Relaxed structures from a DFT study of these cases:
- tricarbonyl(trimethylenemethane)ruthenium adsorbed on a disordered RuO2 layer on Ru(0001), with 3.8 OH per nm² (a model of ruthenium's native oxide)
- the reaction O-H* + Ru(tmm)(CO)3 → O-Ru(CO)3(tmm·H)* (Ru(tmm)(CO)3 = tricarbonyl(trimethylenemethane)ruthenium) on a disordered RuO2 layer on Ru(0001), with 3.8 OH per nm² (a model of ruthenium's native oxide)
- the reaction Ru(tmm)(CO)3 → Ru(tmm)(CO)2* + CO* (and then CO leaves to the gas; Ru(tmm)(CO)3 = tricarbonyl(trimethylenemethane)ruthenium) on a disordered RuO2 layer on Ru(0001), with 3.8 OH per nm² (a model of ruthenium's native oxide)
- the reaction Ru(tmm)(CO)3 → C7H5O3Ru* + H* (by C-H scission; Ru(tmm)(CO)3 = tricarbonyl(trimethylenemethane)ruthenium) on a disordered RuO2 layer on Ru(0001), with 3.8 OH per nm² (a model of ruthenium's native oxide)
- the reaction Ru(tmm)(CO)3 → Ru(tmm)(CO)2* + CO (Ru(tmm)(CO)3 = tricarbonyl(trimethylenemethane)ruthenium) on a disordered RuO2 layer on Ru(0001), with 3.8 OH per nm² (a model of ruthenium's native oxide)
- the reaction Ru(tmm)(CO)3 → Ru(CO)3* + tmm* (Ru(tmm)(CO)3 = tricarbonyl(trimethylenemethane)ruthenium) on a disordered RuO2 layer on Ru(0001), with 3.8 OH per nm² (a model of ruthenium's native oxide)

They can include metastable forms and reference structures, such as a clean host or a free molecule. Learned potentials proposed many of the starting structures, and made any amorphous part.

A slab (H6O35Ru91, net moment 3.2 μB), relaxed in r2SCAN+rVV10 with the first 25 atoms held:
132
Lattice="13.485 0 0 -6.7425 11.6784 0 0 0 30" pbc="T T F"
Ru 1.348 0.779 6
Ru 4.045 0.779 6
Ru 6.742 0.779 6
Ru 9.44 0.779 6
Ru 12.136 0.779 6
Ru 0 3.114 6
Ru 2.697 3.114 6
Ru 5.394 3.114 6
Ru 8.091 3.114 6
Ru 10.788 3.114 6
Ru -1.348 5.45 6
Ru 1.348 5.45 6
Ru 4.045 5.45 6
Ru 6.742 5.45 6
Ru 9.44 5.45 6
Ru -2.697 7.786 6
Ru 0 7.786 6
Ru 2.697 7.786 6
Ru 5.394 7.786 6
Ru 8.091 7.786 6
Ru -4.045 10.121 6
Ru -1.348 10.121 6
Ru 1.348 10.121 6
Ru 4.045 10.121 6
Ru 6.742 10.121 6
Ru 5.386 1.56 8.03
Ru 1.338 3.899 8.026
Ru 4.035 3.901 8.04
Ru 9.433 3.878 8.014
Ru -2.68 6.225 8.022
Ru -0.018 6.245 8.034
Ru -4.043 8.545 8.041
Ru 1.354 8.567 8.037
Ru 6.743 8.558 8.016
Ru -5.371 10.917 8.037
Ru -2.7 10.889 8.038
Ru 0.005 1.536 8.07
Ru 8.098 1.548 8.067
Ru 10.782 1.544 8.074
Ru 2.665 1.565 8.074
Ru -1.36 3.895 8.058
Ru 6.745 3.881 8.061
Ru 2.73 6.236 8.053
Ru 5.41 6.207 8.073
Ru 8.074 6.237 8.054
Ru -1.346 8.57 8.051
Ru 4.072 8.59 8.065
Ru 0 10.893 8.06
Ru 2.714 10.888 8.102
Ru 5.394 10.913 8.067
Ru 9.438 5.42 10.033
Ru 1.345 5.528 10.029
Ru 6.683 0.755 10.113
Ru 4.034 0.872 10.1
Ru 5.386 3.089 10.106
Ru 8.096 3.059 10.116
Ru 10.742 3.093 10.059
Ru -0.032 3.19 10.076
Ru 2.601 3.17 10.137
Ru 6.774 5.359 10.147
Ru -2.688 7.738 10.088
Ru 5.43 7.696 10.14
Ru -0.016 7.798 10.114
Ru 2.776 7.793 10.1
Ru 8.166 7.783 10.126
Ru 1.252 10.027 10.149
Ru -3.989 10.064 10.102
Ru 6.829 10.25 10.06
Ru 1.308 0.832 10.228
Ru 12.165 0.81 10.186
Ru 9.432 0.851 10.202
Ru -1.302 5.439 10.166
Ru 4.102 5.454 10.159
Ru -1.299 10.128 10.157
Ru 4.259 10.05 10.281
O 2.613 10.77 11.384
O -0.581 4.28 11.769
O -2.713 9.893 11.818
O 6.573 0.574 12.038
O 3.989 1.315 11.975
O 8.87 2.185 11.952
O 9.501 5.129 11.951
O 1.191 6.102 11.996
O 5.699 7.392 12.04
O 2.242 3.478 12.106
O 8.462 7.663 12.121
O 2.993 7.967 12.072
O 11.895 1.097 12.207
Ru 6.826 8.926 12.247
O 5.086 9.959 12.226
O 1.299 1.023 12.262
Ru 4.114 3.276 12.343
O 6.883 4.802 12.285
Ru -3.912 11.509 12.341
O 4.159 5.293 12.399
Ru 6.528 11.355 12.371
Ru 6.849 2.471 12.46
Ru -2.992 8.048 12.63
Ru -2.151 5.516 12.708
Ru -0.271 7.507 12.68
Ru 1.699 9.381 12.673
Ru -0.8 10.443 12.787
O -5.393 10.261 12.918
Ru 0.866 4.565 13.151
O 10.987 3.682 13.275
Ru 8.248 5.877 13.252
Ru 2.667 6.456 13.251
Ru 5.79 5.991 13.482
O 5.33 2.748 13.562
O -1.43 8.712 13.595
Ru 12.063 2.109 13.806
Ru 9.312 2.799 13.769
O -0.541 5.841 13.784
O -3.39 6.55 13.817
O 1.305 7.838 13.823
O 0.769 10.568 13.798
O -2.444 11.269 13.862
O 0.124 3.029 14.041
H 4.552 0.487 14.132
H 7.744 0.782 14.136
O 7.648 1.752 14.234
O 8.435 4.304 14.333
O 7.136 7.065 14.309
O 12.906 0.308 14.372
O 4.281 6.997 14.413
O 2.274 4.922 14.603
H 0.255 0.451 14.84
O 10.557 1.955 14.881
H 6.38 4.173 15.012
O 5.669 4.833 14.986
H 4.227 6.627 15.307
H 1.844 5.249 15.405

A slab (H6O35Ru91, net moment 4.5 μB), relaxed in r2SCAN+rVV10 with the first 25 atoms held:
132
Lattice="13.485 0 0 -6.7425 11.6784 0 0 0 30" pbc="T T F"
Ru 1.348 0.779 6
Ru 4.045 0.779 6
Ru 6.742 0.779 6
Ru 9.439 0.779 6
Ru 12.136 0.779 6
Ru 0 3.114 6
Ru 2.697 3.114 6
Ru 5.394 3.114 6
Ru 8.091 3.114 6
Ru 10.788 3.114 6
Ru -1.349 5.45 6
Ru 1.348 5.45 6
Ru 4.045 5.45 6
Ru 6.742 5.45 6
Ru 9.439 5.45 6
Ru -2.697 7.786 6
Ru 0 7.786 6
Ru 2.697 7.786 6
Ru 5.394 7.786 6
Ru 8.091 7.786 6
Ru -4.046 10.121 6
Ru -1.349 10.121 6
Ru 1.348 10.121 6
Ru 4.045 10.121 6
Ru 6.742 10.121 6
Ru 5.387 1.56 8.024
Ru 1.345 3.895 8.033
Ru 6.745 3.875 8.047
Ru 9.422 3.876 8.026
Ru -2.676 6.223 8.021
Ru -0.02 6.24 8.036
Ru 8.083 6.243 8.034
Ru -4.042 8.546 8.041
Ru -1.348 8.567 8.046
Ru 1.352 8.567 8.035
Ru 6.746 8.559 8.021
Ru -5.374 10.916 8.038
Ru -2.706 10.891 8.039
Ru 0.007 1.538 8.073
Ru 8.098 1.548 8.069
Ru 10.783 1.538 8.074
Ru 2.672 1.568 8.078
Ru -1.356 3.892 8.06
Ru 4.043 3.899 8.058
Ru 2.728 6.237 8.05
Ru 5.401 6.218 8.057
Ru 4.073 8.594 8.068
Ru -0.005 10.892 8.059
Ru 2.712 10.883 8.095
Ru 5.391 10.918 8.074
Ru 9.44 5.42 10.021
Ru 1.343 5.525 10.027
Ru 6.679 0.749 10.1
Ru 4.044 0.87 10.113
Ru 8.103 3.032 10.147
Ru 5.392 3.084 10.109
Ru 10.738 3.088 10.058
Ru -0.024 3.186 10.081
Ru 6.768 5.397 10.088
Ru -2.693 7.726 10.084
Ru 5.423 7.7 10.145
Ru -0.019 7.795 10.11
Ru 2.774 7.794 10.103
Ru 8.163 7.774 10.126
Ru 1.246 10.028 10.14
Ru -3.991 10.058 10.106
Ru -1.306 10.124 10.149
Ru 6.823 10.258 10.062
Ru 1.316 0.828 10.22
Ru 9.434 0.849 10.206
Ru 12.174 0.815 10.195
Ru 2.623 3.174 10.159
Ru -1.308 5.438 10.179
Ru 4.094 5.465 10.15
Ru 4.251 10.062 10.285
O 2.599 10.752 11.39
O -0.61 4.231 11.785
O -2.755 9.825 11.83
O 8.987 2.165 11.869
O 9.518 5.031 11.925
O 6.552 0.539 12.017
O 4.026 1.306 11.996
O 1.176 6.062 11.987
O 2.281 3.437 12.107
O 6.75 5.061 12.072
O 5.629 7.467 12.067
O 8.443 7.63 12.145
O 2.98 7.923 12.082
O 1.33 1.015 12.25
O 11.935 1.145 12.235
Ru 6.82 8.95 12.241
O 5.087 9.996 12.229
Ru 4.17 3.24 12.389
O 4.12 5.284 12.376
Ru 6.537 11.386 12.377
Ru -3.89 11.502 12.352
Ru -3.016 7.969 12.643
Ru 1.679 9.326 12.642
Ru 7.055 2.301 12.709
Ru -2.158 5.451 12.723
Ru -0.3 7.454 12.671
Ru -0.832 10.373 12.752
O -5.386 10.268 12.89
Ru 8.191 5.799 13.147
Ru 0.865 4.521 13.15
Ru 2.634 6.418 13.26
Ru 5.718 6.037 13.446
O 11.04 3.722 13.55
O 5.459 2.712 13.58
O -1.453 8.652 13.598
O 8.068 3.905 13.804
O -0.537 5.8 13.79
O -3.442 6.442 13.804
O 1.27 7.807 13.815
O 0.749 10.513 13.765
Ru 12.101 2.068 13.921
Ru 9.496 2.597 13.887
O -2.438 11.219 13.856
O 0.178 2.971 14.02
H 4.573 0.426 14.146
H 7.923 0.405 14.124
O 7.907 1.385 14.275
O 7.183 6.92 14.321
O 12.949 0.258 14.4
O 4.217 6.973 14.463
O 2.259 4.883 14.608
O 5.58 4.843 14.929
H 5.564 11.386 14.867
H 6.329 4.231 14.98
O 10.691 1.844 15.126
H 4.169 6.498 15.307
H 1.81 5.199 15.404

A slab (C6H12O37Ru92, net moment 4.6 μB), relaxed in r2SCAN+rVV10 with the first 25 atoms held:
147
Lattice="13.485 0 0 -6.7425 11.6784 0 0 0 30" pbc="T T F"
Ru 1.348 0.779 6
Ru 4.045 0.779 6
Ru 6.742 0.779 6
Ru 9.439 0.779 6
Ru 12.136 0.779 6
Ru 0 3.114 6
Ru 2.697 3.114 6
Ru 5.394 3.114 6
Ru 8.091 3.114 6
Ru 10.788 3.114 6
Ru -1.349 5.45 6
Ru 1.348 5.45 6
Ru 4.045 5.45 6
Ru 6.742 5.45 6
Ru 9.439 5.45 6
Ru -2.697 7.786 6
Ru 0 7.786 6
Ru 2.697 7.786 6
Ru 5.394 7.786 6
Ru 8.091 7.786 6
Ru -4.046 10.121 6
Ru -1.349 10.121 6
Ru 1.348 10.121 6
Ru 4.045 10.121 6
Ru 6.742 10.121 6
Ru 5.388 1.561 8.026
Ru 1.342 3.897 8.029
Ru 6.748 3.872 8.045
Ru 9.424 3.874 8.024
Ru -2.675 6.222 8.023
Ru -0.024 6.241 8.039
Ru 2.726 6.237 8.048
Ru 8.085 6.244 8.033
Ru -4.043 8.546 8.043
Ru -1.35 8.566 8.045
Ru 1.35 8.566 8.035
Ru 6.746 8.558 8.02
Ru -5.372 10.917 8.034
Ru -2.707 10.893 8.037
Ru 0.008 1.538 8.076
Ru 10.785 1.53 8.079
Ru 2.671 1.566 8.073
Ru 8.102 1.552 8.077
Ru -1.358 3.897 8.061
Ru 4.045 3.901 8.055
Ru 5.399 6.222 8.055
Ru 4.071 8.595 8.07
Ru -0.004 10.894 8.059
Ru 2.715 10.882 8.095
Ru 5.392 10.916 8.061
Ru 9.44 5.419 10.021
Ru 1.343 5.524 10.027
Ru 6.675 0.744 10.105
Ru 4.042 0.869 10.11
Ru 5.391 3.086 10.111
Ru 10.736 3.084 10.064
Ru -0.025 3.18 10.078
Ru 2.624 3.173 10.14
Ru 6.766 5.401 10.078
Ru 4.092 5.466 10.146
Ru -2.697 7.722 10.088
Ru 5.424 7.711 10.146
Ru -0.02 7.798 10.112
Ru 2.77 7.795 10.101
Ru 8.161 7.78 10.131
Ru 1.246 10.025 10.139
Ru -3.982 10.059 10.108
Ru -1.309 10.124 10.142
Ru 6.823 10.254 10.052
Ru 1.321 0.83 10.223
Ru 12.176 0.839 10.214
Ru 9.433 0.851 10.224
Ru 8.111 3.026 10.178
Ru -1.302 5.449 10.218
Ru 4.246 10.067 10.283
O 2.592 10.743 11.391
O -0.672 4.22 11.772
O -2.78 9.807 11.842
O 8.986 2.131 11.876
O 9.52 5.035 11.922
O 6.523 0.534 12.011
O 4.022 1.306 11.99
O 6.723 5.076 12.047
O 1.165 6.03 11.989
O 2.293 3.443 12.098
O 5.623 7.486 12.073
O 8.441 7.631 12.149
O 2.969 7.927 12.081
O 1.346 1.043 12.243
O 11.98 1.188 12.172
Ru 6.821 8.968 12.237
O 5.097 10.025 12.228
Ru 6.535 11.435 12.345
Ru 4.176 3.25 12.38
O 4.118 5.291 12.361
Ru -3.896 11.506 12.351
Ru 7.033 2.343 12.62
Ru -3.022 7.944 12.646
Ru 1.659 9.321 12.645
Ru -0.312 7.416 12.666
Ru -0.851 10.366 12.748
Ru -2.18 5.404 12.762
O -5.403 10.291 12.896
Ru 0.855 4.462 13.134
Ru 8.169 5.781 13.132
Ru 2.631 6.409 13.249
Ru 5.717 6.045 13.439
O 5.447 2.702 13.567
O -1.455 8.635 13.589
O 8.033 3.859 13.678
O 11.018 3.758 13.761
O -0.527 5.761 13.795
O -3.458 6.434 13.817
O 1.251 7.792 13.807
O 0.73 10.516 13.758
O 0.155 2.941 13.891
O -2.446 11.224 13.86
H 4.58 0.434 14.128
H 7.877 0.474 14.09
Ru 11.973 2.048 14.093
Ru 9.492 2.537 14.064
O 7.783 1.445 14.265
O 7.19 6.909 14.327
O 13.017 0.28 14.379
O 10.439 0.849 14.475
O 4.209 6.963 14.463
O 2.264 4.833 14.571
H 5.619 11.347 14.743
H 6.304 4.201 14.934
O 5.581 4.847 14.923
H 4.168 6.47 15.297
H 1.818 5.135 15.374
C 9.326 3.306 15.935
H 0.077 2.208 16.083
Ru 10.422 1.677 16.335
H -0.88 3.747 16.288
C -0.869 2.663 16.356
O 8.81 4.245 16.388
H 12.638 0.087 17.04
C 8.994 0.8 17.155
C 11.925 0.671 17.611
C 12.016 2.096 17.564
O 8.14 0.249 17.684
H 10.874 3.867 18.071
C 10.955 2.795 18.19
H 11.504 0.196 18.487
H 10.503 2.374 19.079

A slab (C6H12O37Ru92, net moment 2.7 μB), relaxed in r2SCAN+rVV10 with the first 25 atoms held:
147
Lattice="13.485 0 0 -6.7425 11.6784 0 0 0 30" pbc="T T F"
Ru 1.348 0.779 6
Ru 4.045 0.779 6
Ru 6.742 0.779 6
Ru 9.44 0.779 6
Ru 12.136 0.779 6
Ru 0 3.114 6
Ru 2.697 3.114 6
Ru 5.394 3.114 6
Ru 8.091 3.114 6
Ru 10.788 3.114 6
Ru -1.348 5.45 6
Ru 1.348 5.45 6
Ru 4.045 5.45 6
Ru 6.742 5.45 6
Ru 9.44 5.45 6
Ru -2.697 7.786 6
Ru 0 7.786 6
Ru 2.697 7.786 6
Ru 5.394 7.786 6
Ru 8.091 7.786 6
Ru -4.045 10.121 6
Ru -1.348 10.121 6
Ru 1.348 10.121 6
Ru 4.045 10.121 6
Ru 6.742 10.121 6
Ru 5.388 1.562 8.026
Ru 1.342 3.896 8.029
Ru 6.748 3.871 8.045
Ru 9.424 3.874 8.025
Ru -2.675 6.223 8.022
Ru -0.024 6.241 8.039
Ru 2.725 6.237 8.048
Ru 8.084 6.245 8.033
Ru -4.043 8.546 8.043
Ru -1.351 8.566 8.046
Ru 1.35 8.566 8.035
Ru 6.745 8.558 8.021
Ru -5.372 10.918 8.035
Ru -2.707 10.893 8.037
Ru 0.008 1.538 8.075
Ru 10.784 1.531 8.079
Ru 2.672 1.566 8.073
Ru 8.102 1.552 8.077
Ru -1.358 3.897 8.062
Ru 4.045 3.9 8.056
Ru 5.399 6.222 8.055
Ru 4.071 8.595 8.07
Ru -0.004 10.894 8.059
Ru 2.715 10.882 8.095
Ru 5.393 10.916 8.062
Ru 9.439 5.419 10.02
Ru 1.344 5.523 10.027
Ru 6.676 0.744 10.104
Ru 4.043 0.869 10.109
Ru 5.392 3.085 10.112
Ru 10.736 3.084 10.064
Ru -0.025 3.181 10.079
Ru 2.624 3.172 10.143
Ru 6.766 5.4 10.078
Ru 4.091 5.465 10.146
Ru -2.698 7.721 10.09
Ru 5.422 7.71 10.146
Ru -0.021 7.798 10.111
Ru 2.77 7.795 10.1
Ru 8.16 7.781 10.131
Ru 1.246 10.025 10.14
Ru -3.98 10.058 10.11
Ru -1.308 10.125 10.14
Ru 6.825 10.254 10.053
Ru 1.321 0.832 10.219
Ru 12.177 0.838 10.212
Ru 9.433 0.85 10.223
Ru 8.11 3.025 10.179
Ru -1.302 5.449 10.213
Ru 4.246 10.067 10.283
O 2.592 10.742 11.391
O -0.668 4.226 11.771
O -2.786 9.81 11.844
O 8.986 2.128 11.877
O 9.519 5.04 11.921
O 6.524 0.532 12.01
O 4.023 1.305 11.99
O 6.721 5.074 12.047
O 1.161 6.034 11.988
O 2.292 3.438 12.099
O 5.619 7.483 12.073
O 8.436 7.63 12.149
O 2.966 7.925 12.079
O 1.343 1.039 12.241
O 11.978 1.186 12.174
Ru 6.818 8.966 12.237
O 5.093 10.022 12.227
Ru 6.533 11.43 12.346
Ru 4.178 3.249 12.381
O 4.114 5.288 12.361
Ru -3.896 11.508 12.354
Ru 7.033 2.339 12.623
Ru -3.028 7.947 12.649
Ru 1.66 9.322 12.646
Ru -0.313 7.423 12.665
Ru -0.852 10.367 12.749
Ru -2.182 5.408 12.763
O -5.405 10.287 12.894
Ru 0.855 4.471 13.133
Ru 8.166 5.78 13.133
Ru 2.629 6.406 13.248
Ru 5.715 6.042 13.439
O 5.447 2.698 13.568
O -1.458 8.636 13.59
O 11.02 3.744 13.728
O 8.036 3.857 13.675
O -0.532 5.772 13.795
O -3.461 6.433 13.819
O 1.251 7.793 13.808
O 0.728 10.516 13.759
O 0.151 2.942 13.891
O -2.445 11.224 13.862
H 4.582 0.434 14.13
H 7.879 0.473 14.097
Ru 11.981 2.046 14.079
Ru 9.493 2.536 14.06
O 7.785 1.444 14.271
O 7.186 6.908 14.327
O 13.023 0.279 14.381
O 10.448 0.85 14.478
O 4.206 6.961 14.462
O 2.261 4.837 14.575
H 5.624 11.347 14.746
H 6.3 4.198 14.936
O 5.578 4.845 14.924
H 4.163 6.468 15.297
H 1.813 5.147 15.374
C 9.341 3.318 15.926
H 0.067 2.217 16.086
Ru 10.432 1.687 16.335
H -0.887 3.757 16.298
C -0.874 2.674 16.37
O 8.831 4.263 16.377
H 12.647 0.099 17.049
C 8.995 0.807 17.14
C 11.928 0.679 17.618
C 12.016 2.104 17.577
O 8.137 0.256 17.662
H 10.863 3.87 18.083
C 10.947 2.798 18.199
H 11.503 0.2 18.49
H 10.491 2.372 19.084

A slab (C7H12O38Ru92, net moment 3.3 μB), relaxed in r2SCAN+rVV10 with the first 25 atoms held:
149
Lattice="13.485 0 0 -6.7425 11.6784 0 0 0 30" pbc="T T F"
Ru 1.348 0.779 6
Ru 4.045 0.779 6
Ru 6.742 0.779 6
Ru 9.44 0.779 6
Ru 12.136 0.779 6
Ru 0 3.114 6
Ru 2.697 3.114 6
Ru 5.394 3.114 6
Ru 8.091 3.114 6
Ru 10.788 3.114 6
Ru -1.348 5.45 6
Ru 1.348 5.45 6
Ru 4.045 5.45 6
Ru 6.742 5.45 6
Ru 9.44 5.45 6
Ru -2.697 7.786 6
Ru 0 7.786 6
Ru 2.697 7.786 6
Ru 5.394 7.786 6
Ru 8.091 7.786 6
Ru -4.045 10.121 6
Ru -1.348 10.121 6
Ru 1.348 10.121 6
Ru 4.045 10.121 6
Ru 6.742 10.121 6
Ru 5.382 1.56 8.032
Ru 1.336 3.9 8.027
Ru 4.033 3.902 8.039
Ru 9.433 3.878 8.012
Ru -2.679 6.222 8.018
Ru -0.017 6.242 8.032
Ru -4.045 8.545 8.04
Ru -1.349 8.566 8.041
Ru 6.743 8.56 8.014
Ru -5.377 10.917 8.033
Ru -2.705 10.894 8.029
Ru 0.004 1.54 8.067
Ru 8.099 1.547 8.063
Ru 10.784 1.543 8.075
Ru 2.669 1.567 8.072
Ru -1.36 3.896 8.058
Ru 6.745 3.881 8.06
Ru 2.729 6.239 8.054
Ru 5.412 6.208 8.073
Ru 8.074 6.237 8.053
Ru 1.356 8.573 8.055
Ru 4.071 8.589 8.068
Ru 0.008 10.887 8.072
Ru 2.71 10.884 8.098
Ru 5.393 10.913 8.069
Ru 9.441 5.418 10.031
Ru 1.343 5.53 10.031
Ru 6.683 0.755 10.103
Ru 4.032 0.867 10.105
Ru 5.383 3.093 10.104
Ru 8.092 3.054 10.112
Ru 10.741 3.091 10.059
Ru -0.033 3.187 10.075
Ru 2.601 3.17 10.14
Ru 6.775 5.355 10.146
Ru -2.693 7.735 10.078
Ru 5.432 7.697 10.141
Ru -0.021 7.798 10.117
Ru 2.778 7.791 10.113
Ru 8.165 7.779 10.123
Ru -3.988 10.065 10.098
Ru -1.32 10.135 10.13
Ru 6.829 10.248 10.063
Ru 1.315 0.831 10.202
Ru 9.433 0.847 10.199
Ru 12.168 0.81 10.186
Ru -1.303 5.442 10.17
Ru 4.104 5.454 10.156
Ru 1.226 10.022 10.201
Ru 4.259 10.049 10.283
O 2.632 10.785 11.375
O -0.587 4.274 11.773
O -2.78 9.872 11.81
O 9.513 5.103 11.944
O 6.594 0.579 12.014
O 3.992 1.317 11.98
O 8.886 2.185 11.952
O 1.192 6.1 12.002
O 5.71 7.385 12.038
O 2.237 3.478 12.109
O 8.461 7.646 12.12
O 2.97 7.937 12.063
O 1.3 1.005 12.241
O 11.9 1.106 12.211
Ru 6.836 8.921 12.244
O 5.092 9.947 12.22
Ru 4.11 3.279 12.341
O 6.893 4.781 12.282
O 4.151 5.298 12.386
Ru 6.529 11.355 12.387
Ru -3.905 11.514 12.37
Ru 6.857 2.476 12.451
Ru -3.002 8.026 12.609
Ru -2.133 5.5 12.697
Ru -0.274 7.523 12.67
Ru -0.814 10.391 12.695
Ru 1.916 9.481 12.919
O -5.395 10.26 12.916
Ru 0.872 4.563 13.158
Ru 8.261 5.852 13.247
O 10.998 3.682 13.308
Ru 2.672 6.438 13.254
O 5.338 2.752 13.545
Ru 5.802 5.979 13.473
O -1.444 8.72 13.562
Ru 12.085 2.108 13.816
Ru 9.319 2.782 13.778
O -0.536 5.845 13.776
O -3.381 6.531 13.809
O 0.669 10.615 13.795
O -2.419 11.247 13.836
O 1.271 7.851 13.936
H 4.595 0.455 14.124
O 0.116 3.054 14.072
C 3.279 9.891 14.14
H 7.694 0.781 14.156
O 7.641 1.759 14.229
O 8.444 4.288 14.344
O 7.145 7.041 14.307
O 12.98 0.346 14.382
O 4.303 6.995 14.379
O 2.286 4.92 14.595
O 10.561 1.919 14.88
H 5.611 11.473 14.869
H 6.402 4.176 15.017
O 5.674 4.817 14.969
O 3.997 10.215 14.972
H 4.268 6.69 15.299
H 1.855 5.311 15.385
H -1.771 7.032 15.601
H -0.189 5.135 16.007
Ru 0.92 7.864 16.234
C -1.326 7.54 16.446
C 0.865 9.744 16.398
O 0.818 10.848 16.709
C 0.268 5.727 16.793
C 2.715 7.743 16.751
H -1.843 8.418 16.811
C -0.491 6.813 17.331
O 3.749 7.654 17.257
H 0.933 5.198 17.468
C 0.242 7.627 18.263
H -0.237 8.511 18.667
H 0.962 7.15 18.916

A slab (C6H12O37Ru92, net moment 5.5 μB), relaxed in r2SCAN+rVV10 with the first 25 atoms held:
147
Lattice="13.485 0 0 -6.7425 11.6784 0 0 0 30" pbc="T T F"
Ru 1.348 0.779 6
Ru 4.045 0.779 6
Ru 6.742 0.779 6
Ru 9.439 0.779 6
Ru 12.136 0.779 6
Ru 0 3.114 6
Ru 2.697 3.114 6
Ru 5.394 3.114 6
Ru 8.091 3.114 6
Ru 10.788 3.114 6
Ru -1.349 5.45 6
Ru 1.348 5.45 6
Ru 4.045 5.45 6
Ru 6.742 5.45 6
Ru 9.439 5.45 6
Ru -2.697 7.786 6
Ru 0 7.786 6
Ru 2.697 7.786 6
Ru 5.394 7.786 6
Ru 8.091 7.786 6
Ru -4.046 10.121 6
Ru -1.349 10.121 6
Ru 1.348 10.121 6
Ru 4.045 10.121 6
Ru 6.742 10.121 6
Ru 5.389 1.562 8.027
Ru 1.343 3.896 8.036
Ru 6.746 3.873 8.032
Ru 9.421 3.873 8.026
Ru -2.675 6.221 8.025
Ru -0.023 6.238 8.04
Ru 2.724 6.235 8.048
Ru 8.085 6.243 8.032
Ru -4.041 8.547 8.041
Ru -1.348 8.567 8.048
Ru 1.35 8.565 8.036
Ru 6.747 8.558 8.018
Ru -5.371 10.918 8.036
Ru -2.705 10.89 8.039
Ru 0.011 1.539 8.075
Ru 10.78 1.536 8.072
Ru 2.672 1.567 8.076
Ru 8.099 1.553 8.074
Ru -1.357 3.893 8.065
Ru 4.043 3.899 8.056
Ru 5.398 6.222 8.053
Ru 4.074 8.597 8.068
Ru -0.004 10.893 8.059
Ru 2.712 10.877 8.085
Ru 5.39 10.919 8.071
Ru 9.441 5.42 10.022
Ru 1.344 5.525 10.031
Ru 6.822 10.252 10.048
Ru 6.679 0.744 10.108
Ru 4.049 0.872 10.112
Ru 5.396 3.088 10.111
Ru 10.737 3.082 10.063
Ru -0.026 3.184 10.089
Ru 6.766 5.401 10.073
Ru 4.094 5.468 10.146
Ru -2.694 7.723 10.088
Ru 5.422 7.711 10.139
Ru -0.02 7.794 10.114
Ru 2.771 7.793 10.095
Ru 8.165 7.78 10.125
Ru 1.248 10.025 10.143
Ru -3.985 10.059 10.107
Ru 1.314 0.832 10.237
Ru 9.435 0.846 10.212
Ru 12.174 0.813 10.184
Ru 8.116 3.019 10.185
Ru 2.626 3.174 10.153
Ru -1.31 5.437 10.202
Ru -1.304 10.124 10.152
Ru 4.248 10.072 10.281
O 2.6 10.751 11.394
O 8.986 2.137 11.813
O -0.634 4.215 11.814
O -2.739 9.824 11.833
O 9.522 5.061 11.926
O 6.56 0.538 12.026
O 4.038 1.319 11.99
O 6.726 5.115 12.037
O 1.169 6.061 11.99
O 2.307 3.451 12.112
O 5.62 7.495 12.072
O 8.449 7.657 12.144
O 2.964 7.937 12.075
O 11.962 1.18 12.238
Ru 6.826 8.971 12.238
O 5.107 10.031 12.231
O 1.358 1.043 12.259
Ru 6.574 11.409 12.347
Ru -3.87 11.508 12.344
Ru 4.191 3.255 12.38
O 4.121 5.301 12.364
Ru 7.092 2.326 12.65
Ru -0.302 7.453 12.675
Ru -3.01 7.967 12.651
Ru 1.674 9.345 12.66
Ru -2.167 5.438 12.753
Ru -0.819 10.388 12.764
O -5.364 10.276 12.879
Ru 8.162 5.82 13.122
Ru 0.869 4.521 13.157
Ru 2.632 6.43 13.252
Ru 5.72 6.075 13.44
O 5.473 2.68 13.587
O -1.447 8.658 13.605
O 11.028 3.732 13.711
O 8.007 3.908 13.665
O -0.533 5.799 13.802
O -3.452 6.45 13.822
O 1.265 7.818 13.823
O 0.756 10.541 13.784
Ru 12.141 2.039 13.925
O -2.418 11.251 13.861
O 0.225 2.935 14.011
H 4.603 0.472 14.099
H 7.991 0.583 14.29
Ru 9.455 2.806 14.291
O 7.19 6.922 14.344
O 13.002 0.211 14.382
O 7.864 1.55 14.404
O 4.215 7.027 14.45
O 2.277 4.888 14.605
H 5.678 3.958 14.681
H 5.544 11.334 14.724
O 5.565 4.892 14.94
O 10.806 1.596 15.208
H 4.174 6.526 15.28
H 1.833 5.209 15.401
H 9.899 4.631 16.012
C 9.284 3.734 16.118
H 8.227 4.015 16.128
H 8.257 1.369 16.968
C -0.334 1.605 17.054
O 0.797 1.763 17.094
Ru 11.261 1.5 17.18
C 9.614 2.973 17.353
C 8.986 1.771 17.663
H -2.138 4.202 17.772
C 10.779 3.348 18.127
H 8.957 1.398 18.679
C 11.462 0.811 18.879
H 10.751 3.256 19.207
O 11.562 0.357 19.93
